Relaxed structures: Pnnm NiSb2(010) on P-3m1 Sb2Te(0001)

6 cells of NiSb2(010) on 7 of Sb2Te(0001), with [001] along [1-100]; the film is strained by −2.6% and −2.9% in the plane and +2.2% along its normal. The learned potential PET-MAD placed the film on the substrate, for up to three pairs of terminations. DFT then relaxed up to 6 Å on each side of the interface, with the rest of the substrate held and the rest of the film rigid, and the same atoms of each slab alone.

The interface (24 Ni, 90 Sb and 21 Te atoms), relaxed in r2SCAN+rVV10:
135
Lattice="0 7.4751 0 -15.1051 -3.7375 0 0 0 43.2" pbc="T T F"
Te -10.789 -1.245 7.016
Te -6.473 -1.245 7.016
Te -12.947 2.493 7.016
Te -8.631 2.493 7.016
Te -4.315 2.493 7.016
Te 0 2.493 7.016
Te -2.158 6.23 7.016
Sb -12.943 -2.487 8.694
Sb -15.1 1.25 8.694
Sb -10.785 1.25 8.694
Sb -6.469 1.25 8.694
Sb -2.153 1.25 8.694
Sb -8.627 4.988 8.694
Sb -4.311 4.988 8.694
Te -12.947 0.002 10.657
Te -8.631 0.002 10.657
Te -4.315 0.002 10.657
Te 0.001 0.002 10.657
Te -10.789 3.739 10.657
Te -6.473 3.739 10.657
Te -2.157 3.739 10.657
Sb -10.789 -1.246 12.577
Sb -6.474 -1.246 12.577
Sb -12.947 2.492 12.577
Sb -8.632 2.492 12.577
Sb -4.316 2.492 12.577
Sb 0 2.492 12.577
Sb -2.158 6.229 12.577
Te -12.947 -2.492 14.267
Te -10.789 1.246 14.267
Te -6.474 1.246 14.267
Te -2.158 1.246 14.267
Te -8.632 4.983 14.267
Te -4.316 4.983 14.267
Te 0 4.983 14.267
Sb -12.947 0 16.818
Sb -8.632 0 16.818
Sb -4.316 0 16.818
Sb 0 0 16.818
Sb -10.789 3.737 16.818
Sb -6.474 3.737 16.818
Sb -2.158 3.737 16.818
Sb -10.79 -1.236 18.343
Sb -12.936 2.505 18.346
Sb -8.633 2.497 18.345
Sb -4.321 2.494 18.337
Sb -0.004 2.498 18.333
Sb -2.146 6.246 18.348
Sb -6.468 -1.232 18.352
Sb -15.072 1.344 20.54
Sb -12.976 -2.483 20.593
Sb -6.497 1.209 20.64
Sb -2.186 1.203 20.632
Sb -10.792 1.259 20.587
Sb -8.63 5.077 20.608
Sb -4.281 5.119 20.59
Sb -6.417 3.798 22.046
Sb -2.09 3.793 22.025
Sb -12.959 0.041 22.095
Sb -10.79 3.795 22.112
Sb -8.674 0.046 22.226
Sb -0.024 0.04 22.207
Sb -4.354 0.041 22.271
Sb -6.686 -1.569 24.535
Sb -1.738 5.932 24.533
Sb -11.668 -1.579 24.579
Sb -11.8 2.223 24.608
Sb -1.608 2.19 24.633
Sb -6.686 2.232 24.661
Ni -12.961 0.307 25.724
Ni -7.937 0.327 25.677
Ni -2.898 0.34 25.705
Ni -12.959 4.094 25.743
Ni -7.914 4.09 25.765
Ni -2.877 4.057 25.764
Sb -14.509 2.206 26.331
Sb -14.455 -1.53 26.45
Sb -9.432 -1.531 26.415
Sb -9.456 2.221 26.367
Sb -4.383 2.21 26.434
Sb -4.417 5.933 26.363
Sb -11.821 0.338 27.895
Sb -6.78 0.339 27.86
Sb -1.753 0.34 27.884
Sb -11.838 4.08 27.92
Sb -6.805 4.076 27.942
Sb -1.761 4.073 27.937
Ni -10.414 -1.524 28.839
Ni -10.416 2.209 28.825
Ni -5.382 2.204 28.842
Ni -0.345 5.949 28.821
Ni -5.382 5.951 28.827
Ni -0.344 2.206 28.851
Sb -14.014 0.346 29.743
Sb -8.964 0.346 29.723
Sb -3.939 0.336 29.735
Sb -14.022 -3.404 29.755
Sb -8.997 4.076 29.764
Sb -3.96 4.08 29.761
Sb -11.502 -1.523 31.111
Sb -6.467 -1.523 31.111
Sb -11.502 2.214 31.111
Sb -6.467 2.214 31.111
Sb -1.432 2.214 31.111
Sb -1.432 5.952 31.111
Ni -12.931 0.345 32.031
Ni -7.896 0.345 32.031
Ni -2.861 0.345 32.031
Ni -12.931 4.082 32.031
Ni -7.896 4.082 32.031
Ni -2.861 4.082 32.031
Sb -14.353 -1.524 32.912
Sb -9.318 -1.524 32.912
Sb -14.353 2.213 32.912
Sb -9.318 2.213 32.912
Sb -4.283 2.213 32.912
Sb -4.283 5.951 32.912
Sb -11.995 0.341 34.506
Sb -6.96 0.341 34.506
Sb -1.925 0.341 34.506
Sb -11.995 4.078 34.506
Sb -6.96 4.078 34.506
Sb -1.925 4.078 34.506
Ni -10.424 -1.528 35.075
Ni -10.424 2.209 35.075
Ni -5.389 2.209 35.075
Ni -0.354 2.209 35.075
Ni -5.389 5.947 35.075
Ni -0.354 5.947 35.075
Sb -14.273 -3.396 36.272
Sb -14.273 0.342 36.272
Sb -9.238 0.342 36.272
Sb -4.203 0.342 36.272
Sb -9.238 4.079 36.272
Sb -4.203 4.079 36.272

The strained slab of Pnnm NiSb2(010) alone (24 Ni and 48 Sb atoms), relaxed in r2SCAN+rVV10:
72
Lattice="0 7.4751 0 -15.1051 -3.7375 0 0 0 25.6" pbc="T T F"
Sb -11.773 -1.501 6.875
Sb -6.738 -1.501 6.875
Sb -11.773 2.236 6.875
Sb -6.738 2.236 6.875
Sb -1.703 2.236 6.875
Sb -1.703 5.974 6.875
Ni -12.979 0.366 8.095
Ni -7.943 0.366 8.095
Ni -2.908 0.366 8.095
Ni -12.979 4.103 8.095
Ni -7.943 4.103 8.095
Ni -2.908 4.103 8.095
Sb -14.552 -1.51 8.689
Sb -9.516 -1.51 8.689
Sb -14.552 2.227 8.689
Sb -9.516 2.227 8.689
Sb -4.482 2.227 8.689
Sb -4.481 5.965 8.689
Sb -6.792 0.354 10.25
Sb -11.827 4.091 10.25
Sb -6.792 4.091 10.25
Sb -1.757 4.091 10.25
Sb -11.827 0.354 10.25
Sb -1.757 0.354 10.25
Ni -10.43 -1.511 11.207
Ni -10.43 2.227 11.207
Ni -5.395 2.227 11.207
Ni -0.36 2.227 11.207
Ni -5.395 5.964 11.207
Ni -0.36 5.964 11.207
Sb -14.016 -3.378 12.107
Sb -14.016 0.36 12.107
Sb -8.981 0.36 12.107
Sb -3.946 0.36 12.108
Sb -8.981 4.097 12.107
Sb -3.946 4.097 12.107
Sb -11.516 -1.509 13.48
Sb -6.481 -1.509 13.48
Sb -11.516 2.228 13.48
Sb -6.481 2.228 13.48
Sb -1.446 2.228 13.48
Sb -1.446 5.966 13.48
Ni -12.945 0.359 14.4
Ni -7.911 0.359 14.4
Ni -2.875 0.359 14.4
Ni -12.945 4.096 14.4
Ni -7.911 4.096 14.4
Ni -2.875 4.096 14.4
Sb -14.367 -1.51 15.281
Sb -9.332 -1.51 15.281
Sb -14.367 2.227 15.281
Sb -9.332 2.227 15.281
Sb -4.297 2.227 15.281
Sb -4.297 5.965 15.281
Sb -12.01 0.355 16.875
Sb -6.974 0.355 16.875
Sb -1.94 0.355 16.875
Sb -12.01 4.092 16.875
Sb -6.974 4.092 16.875
Sb -1.94 4.092 16.875
Ni -10.438 -1.514 17.444
Ni -10.438 2.223 17.444
Ni -5.403 2.223 17.444
Ni -0.368 2.224 17.444
Ni -5.403 5.961 17.444
Ni -0.368 5.961 17.444
Sb -14.287 -3.381 18.641
Sb -14.287 0.356 18.641
Sb -9.252 0.356 18.641
Sb -4.217 0.356 18.641
Sb -9.252 4.093 18.641
Sb -4.217 4.093 18.641

The interface (24 Ni, 90 Sb and 21 Te atoms), relaxed in r2SCAN+rVV10:
135
Lattice="0 7.4751 0 -15.1051 -3.7375 0 0 0 43.2" pbc="T T F"
Sb -15.101 -3.735 6.846
Sb -12.943 0.003 6.846
Sb -8.627 0.003 6.846
Sb -4.311 0.003 6.846
Sb -10.785 3.74 6.846
Sb -6.469 3.74 6.846
Sb -2.154 3.74 6.846
Sb -15.1 -1.238 8.362
Sb -10.784 -1.238 8.362
Sb -6.468 -1.238 8.362
Sb -12.942 2.499 8.362
Sb -8.626 2.499 8.362
Sb -4.31 2.499 8.362
Sb -2.152 6.237 8.362
Sb -12.951 -2.494 10.663
Sb -10.793 1.243 10.663
Sb -6.477 1.243 10.663
Sb -2.162 1.243 10.663
Sb -8.635 4.981 10.663
Sb -4.319 4.981 10.663
Sb -0.004 4.981 10.663
Sb -12.947 0 12.177
Sb -8.632 0 12.177
Sb -4.316 0 12.177
Sb 0 0 12.177
Sb -10.789 3.737 12.177
Sb -6.474 3.737 12.177
Sb -2.158 3.737 12.177
Te -10.789 -1.246 14.728
Te -6.474 -1.246 14.728
Te -12.947 2.492 14.728
Te -8.632 2.492 14.728
Te -4.316 2.492 14.728
Te 0 2.492 14.728
Te -2.158 6.229 14.728
Sb -12.947 -2.492 16.419
Sb -10.789 1.246 16.419
Sb -6.474 1.246 16.419
Sb -2.158 1.246 16.419
Sb -8.632 4.983 16.419
Sb -4.316 4.983 16.419
Sb 0 4.983 16.419
Te -12.946 0.023 18.309
Te -8.626 0.016 18.326
Te -2.157 3.755 18.332
Te -4.32 0.007 18.371
Te -0.008 0.001 18.393
Te -10.789 3.734 18.392
Te -6.469 3.741 18.371
Sb -15.094 -1.175 20.28
Sb -10.766 -1.19 20.285
Sb -6.449 -1.215 20.332
Sb -4.331 2.555 20.316
Sb -12.952 2.495 20.374
Sb -8.66 2.521 20.353
Sb -2.138 6.233 20.374
Te -12.931 -2.453 21.943
Te -6.42 1.273 22.037
Te -2.087 1.281 21.976
Te -8.688 5.013 21.984
Te -10.782 1.262 22.087
Te -4.377 5.008 22.051
Te -0.025 5.001 22.094
Sb -12.545 -0.374 24.701
Sb -7.516 -0.371 24.738
Sb -7.451 3.347 24.73
Sb -2.445 3.352 24.704
Sb -2.452 -0.376 24.778
Sb -12.488 3.349 24.768
Ni -13.698 -2.25 25.922
Ni -13.714 1.49 25.898
Ni -8.669 1.5 25.907
Ni -3.63 1.499 25.918
Ni -8.675 5.215 25.914
Ni -3.65 5.218 25.9
Sb -10.231 -0.38 26.495
Sb -5.191 -0.371 26.515
Sb -5.185 3.349 26.535
Sb -0.156 3.349 26.504
Sb -0.133 7.102 26.544
Sb -10.203 3.355 26.556
Sb -2.476 5.225 28.047
Sb -12.558 -2.252 28.08
Sb -12.553 1.485 28.053
Sb -7.527 1.484 28.07
Sb -2.492 1.484 28.081
Sb -7.516 5.224 28.063
Ni -11.151 -0.379 29.007
Ni -6.116 -0.379 29.012
Ni -11.151 3.356 29.022
Ni -6.117 3.358 29.016
Ni -1.081 3.359 29.009
Ni -1.08 7.094 29.019
Sb -14.749 -2.244 29.924
Sb -9.708 -2.243 29.915
Sb -14.74 1.489 29.91
Sb -9.711 1.488 29.921
Sb -4.68 1.491 29.925
Sb -4.666 5.231 29.905
Sb -12.236 -0.379 31.289
Sb -7.201 -0.379 31.289
Sb -2.166 -0.379 31.289
Sb -12.236 3.358 31.289
Sb -7.201 3.358 31.289
Sb -2.166 3.358 31.289
Ni -13.666 -2.249 32.208
Ni -13.666 1.489 32.208
Ni -8.631 1.489 32.208
Ni -3.596 1.489 32.208
Ni -8.631 5.226 32.208
Ni -3.596 5.226 32.208
Sb -15.087 -0.38 33.09
Sb -10.052 -0.38 33.09
Sb -5.017 -0.38 33.09
Sb -15.087 3.357 33.09
Sb -10.052 3.357 33.09
Sb -5.017 3.357 33.09
Sb -12.73 -2.253 34.684
Sb -12.73 1.485 34.684
Sb -7.695 1.485 34.684
Sb -2.66 1.485 34.684
Sb -7.695 5.223 34.684
Sb -2.66 5.222 34.684
Ni -11.158 -0.384 35.252
Ni -6.123 -0.384 35.252
Ni -11.158 3.353 35.252
Ni -6.123 3.353 35.252
Ni -1.088 3.353 35.252
Ni -1.088 7.091 35.252
Sb -15.008 -2.252 36.45
Sb -9.972 -2.252 36.45
Sb -15.008 1.486 36.45
Sb -9.972 1.486 36.45
Sb -4.937 1.486 36.45
Sb -4.937 5.223 36.45
